Relaxed structures: Y2NbIr3

In Y2NbIr3, one Y atom in 12 was replaced by Sc, Gd or Ta. All runs used one cell of 36 atoms, in which the atoms and the lattice relaxed.

Y2NbIr3 (P63/mmc), relaxed in PBEsol:
{"group": "P6_3/mmc", "cell": {"a": 5.549, "c": 8.242}, "sites": [["Ir", "6h", 0.1726, 0.3452, 0.75], ["Nb", "2a", 0, 0, 0], ["Y", "4f", "1/3", "2/3", 0.0636]]}

Sc substituting for Y in Y2NbIr3 (P63/mmc), 1 in 12, relaxed in PBEsol:
{"group": "R3", "cell": {"a": 9.593, "c": 24.687}, "sites": [["Ir", "9b", 0, 0.4939, 0.4168], ["Ir", "9b", 0.0004, 0.8393, 0.9169], ["Ir", "9b", 0.0019, 0.495, 0.0833], ["Ir", "9b", 0.1602, 0.1602, 0.2509], ["Ir", "9b", 0.1605, 0.1602, 0.5833], ["Ir", "9b", 0.1616, 0.3352, 0.0833], ["Nb", "9b", 0.0001, 0.6689, 0.3336], ["Nb", "9b", 0.0004, 0.6669, 0.1668], ["Sc", "3a", 0, 0, 0.3505], ["Y", "3a", 0, 0, 0.0215], ["Y", "3a", 0, 0, 0.1457], ["Y", "3a", 0, 0, 0.4756], ["Y", "3a", 0, 0, 0.6881], ["Y", "3a", 0, 0, 0.8122], ["Y", "9b", 0.0001, 0.3329, 0.5215], ["Y", "9b", 0.0018, 0.3351, 0.9792]]}

Gd substituting for Y in Y2NbIr3 (P63/mmc), 1 in 12, spin-polarized, relaxed in PBEsol:
{"group": "R3", "cell": {"a": 9.616, "c": 24.718}, "sites": [["Gd", "3a", 0, 0, 0.6453], ["Ir", "9b", 0.0001, 0.8393, 0.0833], ["Ir", "9b", 0.0006, 0.4945, 0.9166], ["Ir", "9b", 0.1606, 0.1605, 0.4168], ["Ir", "9b", 0.1608, 0.3334, 0.9166], ["Ir", "9b", 0.161, 0.1609, 0.7501], ["Ir", "9b", 0.1611, 0.334, 0.5833], ["Nb", "9b", 0.0001, 0.6667, 0.8333], ["Nb", "9b", 0.0006, 0.6672, 0], ["Y", "3a", 0, 0, 0.1879], ["Y", "3a", 0, 0, 0.3121], ["Y", "3a", 0, 0, 0.5219], ["Y", "3a", 0, 0, 0.8545], ["Y", "3a", 0, 0, 0.9788], ["Y", "9b", 0.0001, 0.3334, 0.6878], ["Y", "9b", 0.0002, 0.3335, 0.1454]]}

Ta substituting for Y in Y2NbIr3 (P63/mmc), 1 in 12, relaxed in PBEsol:
{"group": "R3", "cell": {"a": 9.574, "c": 24.735}, "sites": [["Ir", "9b", 0.0016, 0.8393, 0.9173], ["Ir", "9b", 0.0028, 0.4954, 0.0839], ["Ir", "9b", 0.1604, 0.3334, 0.7499], ["Ir", "9b", 0.1613, 0.16, 0.5835], ["Ir", "9b", 0.1619, 0.1614, 0.2517], ["Ir", "9b", 0.1625, 0.3376, 0.0836], ["Nb", "9b", 0.0002, 0.6718, 0.3344], ["Nb", "9b", 0.0003, 0.666, 0.1667], ["Ta", "3a", 0, 0, 0.3412], ["Y", "3a", 0, 0, 0.0222], ["Y", "3a", 0, 0, 0.1462], ["Y", "3a", 0, 0, 0.4728], ["Y", "3a", 0, 0, 0.6888], ["Y", "3a", 0, 0, 0.8128], ["Y", "9b", 0.0002, 0.3347, 0.8552], ["Y", "9b", 0.0005, 0.3334, 0.6459]]}
